Relaxed point defects in ZrTi5C3 (C2/m)

Each is one defect in a periodic cell, named by the atoms that it adds and removes. Nearby atoms may have rearranged, and its site needn't be the most stable one. Unless it was free, the lattice is the bulk crystal's, which may come from another functional.

Sn in place of one Zr atom (C24SnTi40Zr7), relaxed in r2SCAN:
72
Lattice="3.5027 7.0667 -7.223 -7.0055 0 14.446 2.7586 0 14.4491" pbc="T T T"
Ti 2.787 5.646 -2.415
Ti -0.01 2.117 0.027
Ti 0 4.94 0.002
C 1.028 3.532 1.211
Sn -0.042 0 2.242
Ti 2.119 4.947 2.369
Ti -0.613 3.582 2.653
Ti -0.716 1.42 4.808
C -0.809 3.533 4.829
Ti 4.139 4.948 4.853
Ti -0.74 5.649 4.854
Zr 1.433 3.556 5.029
C 0.32 0 6.008
Ti -0.819 3.536 7.005
C -3.502 0 7.223
Ti 1.373 1.408 7.207
Ti -3.503 2.127 7.225
C 1.377 3.531 7.227
Ti 1.391 5.658 7.228
Ti -3.513 4.95 7.25
Ti -1.317 0 7.449
Ti 3.564 3.525 7.448
C -2.475 3.534 8.434
Zr -3.556 0 9.432
Zr 1.326 3.536 9.432
C -1.311 0 9.618
Ti -1.384 2.12 9.592
C 3.569 3.53 9.624
Ti -1.399 4.954 9.6
Ti 3.519 5.645 9.579
Ti 0.767 0 9.868
Ti -4.116 3.485 9.876
C -5.255 0 10.846
C -0.377 3.541 10.834
Ti -1.513 0 11.807
Ti 3.37 3.533 11.806
C 0.565 0 12.045
Ti -4.243 1.418 12.077
Ti 0.636 2.119 12.076
C -4.312 3.534 12.052
Ti 0.634 4.947 12.087
Zr -2.069 3.51 12.252
C -3.168 0 13.258
C 1.72 3.522 13.255
Ti 0.535 0 14.201
Ti -4.322 3.53 14.228
C -6.966 0 14.431
C -2.125 3.535 14.45
Ti -2.13 5.659 14.43
Ti -2.112 1.409 14.451
Ti -4.828 0 14.683
Ti 0.061 3.542 14.671
C -1.066 0 15.647
Zr -2.176 3.53 16.655
C -4.712 0 16.782
Ti 0.016 1.422 16.802
Ti -4.901 2.112 16.823
C 0.067 3.536 16.847
Ti -0.01 5.652 16.827
Ti -2.696 0 17.119
C 0.969 0 18.06
C -3.879 3.526 18.057
Ti -5.019 0 19.025
Ti -0.133 3.533 19.029
C -2.94 0 19.274
Ti -2.868 2.119 19.31
Zr -0.702 0 19.473
C -1.782 3.544 20.478
Ti -2.942 0 21.443
C -4.594 0 22.864
Ti -3.513 1.415 24.05
Zr -4.211 0 26.678

Sn in place of one Ti atom (C24SnTi39Zr8), relaxed in r2SCAN:
72
Lattice="3.5027 7.0667 -7.223 -7.0055 0 14.446 2.7586 0 14.4491" pbc="T T T"
Ti 2.752 5.653 -2.344
C 1.041 3.518 1.202
Zr -0.002 0 2.213
Ti 2.115 4.941 2.385
Ti -0.613 3.532 2.643
C -1.722 0 3.606
C -0.82 3.525 4.826
Ti -0.734 5.644 4.847
Ti -0.75 1.414 4.879
Ti 4.127 4.943 4.855
Zr 1.424 3.515 5.018
C 0.179 0 6.208
Ti -0.81 3.536 7.002
C 1.393 3.53 7.223
Ti 1.406 5.647 7.195
Ti 1.342 1.417 7.273
Ti -1.401 0 7.516
Ti 3.575 3.527 7.459
C -2.462 3.548 8.425
Zr -3.578 0 9.44
Zr 1.33 3.547 9.436
Ti -1.348 4.957 9.547
Ti -1.387 2.126 9.608
C 3.577 3.534 9.623
Ti 3.541 5.653 9.586
C -1.331 0 9.654
Ti 0.751 0 9.903
Ti -4.116 3.535 9.866
C -0.378 3.562 10.842
Ti -1.515 0 11.809
Ti 3.363 3.542 11.803
C -4.323 3.542 12.049
C 0.564 0 12.057
Ti -4.237 1.423 12.07
Ti 0.625 2.124 12.078
Ti 0.663 4.955 12.066
Zr -2.079 3.551 12.241
C -3.147 0 13.237
C 1.714 3.543 13.247
Ti 0.581 0 14.224
Ti -4.313 3.531 14.225
Ti -2.097 1.419 14.418
Ti 2.746 2.125 14.448
C -2.11 3.537 14.446
C 2.744 0 14.454
Ti 2.75 4.94 14.463
Ti -2.161 5.65 14.496
Ti -4.853 0 14.55
Ti 0.073 3.54 14.682
C -1.061 0 15.633
C -4.66 0 16.584
Zr -2.172 3.52 16.659
Ti 0.038 1.413 16.809
Ti -4.851 2.109 16.77
C 0.074 3.532 16.846
Ti -0.021 5.65 16.819
Ti -2.687 0 17.073
C -3.88 3.505 18.065
Ti -0.14 3.525 19.026
Sn -5.091 0 19.099
C -2.805 0 19.196
Ti -2.839 2.112 19.289
Zr -0.644 0 19.491
C -1.789 3.523 20.47
Ti -2.951 0 21.455
C -0.799 0 21.683
Ti -0.752 2.126 21.686
Ti -0.756 4.942 21.671
C -4.608 0 22.881
Ti -3.523 1.417 24.042
C -2.511 0 25.285
Zr -4.207 0 26.685

Sn in place of one C atom (C23SnTi40Zr8), relaxed in r2SCAN:
72
Lattice="3.5027 7.0667 -7.223 -7.0055 0 14.446 2.7586 0 14.4491" pbc="T T T"
C 3.492 7.066 -7.197
Ti 2.536 5.511 -2.602
Ti 0.002 2.124 0.01
Ti 1.999 7.016 0.41
C 1.049 3.524 1.202
Zr -0.012 0.017 2.239
Ti 2.077 4.937 2.437
C 2.163 7.064 2.492
Ti -0.621 3.568 2.623
Ti 4.259 7.047 2.682
C 3.113 3.518 3.638
C -1.741 7.061 3.682
Ti -1.134 1.623 4.523
C -0.838 3.603 4.825
C 4.078 7.064 4.841
Ti 4.1 4.941 4.875
Ti -0.693 5.662 4.883
Zr 1.4 3.335 5.028
Sn 0.36 0.217 5.919
Ti -0.804 3.476 7.004
C 1.402 3.57 7.23
Ti 1.384 5.653 7.169
Ti -3.507 4.944 7.25
Ti -1.321 7.061 7.407
Ti 3.601 3.532 7.476
Ti 1.637 1.553 7.586
C 2.422 7.054 8.348
C -2.445 3.525 8.417
Zr -3.588 0.008 9.491
Zr 1.341 3.581 9.458
Ti -1.342 4.94 9.547
Ti 3.486 5.633 9.52
C -1.239 7.066 9.496
Ti -1.396 2.119 9.641
C 3.584 3.535 9.643
Ti 0.857 7.048 9.788
Ti -4.108 3.509 9.859
C 4.406 7.045 10.687
C -0.375 3.525 10.849
Ti -1.232 7.014 11.551
Ti -1.506 0.011 11.832
Ti 3.352 3.503 11.806
Ti -4.222 1.418 12.11
Ti 0.629 2.12 12.087
C -4.324 3.492 12.057
Ti 0.692 4.945 12.057
Zr -2.082 3.644 12.248
Zr 2.859 7.039 12.281
C -3.15 0.012 13.253
C 1.719 3.523 13.257
Ti 0.577 0.004 14.208
Ti -4.308 3.586 14.228
Ti -2.124 1.423 14.419
C -2.113 3.519 14.453
Ti 2.722 4.938 14.488
Ti 0.078 3.538 14.685
Ti -1.954 5.566 14.661
C -0.99 7.036 15.779
Ti -0.052 1.424 16.735
Zr -2.179 3.539 16.671
Ti -4.825 2.119 16.754
C 0.061 3.532 16.844
Ti 0.039 5.636 16.879
Ti -0.179 3.614 19.023
C -2.8 0.001 19.215
Ti -2.785 2.114 19.264
Zr -0.697 7.054 19.497
C -1.79 3.546 20.484
Ti -2.949 0.003 21.435
C -0.827 0.001 21.719
Ti -0.774 2.126 21.696
Ti -3.476 1.428 24.119
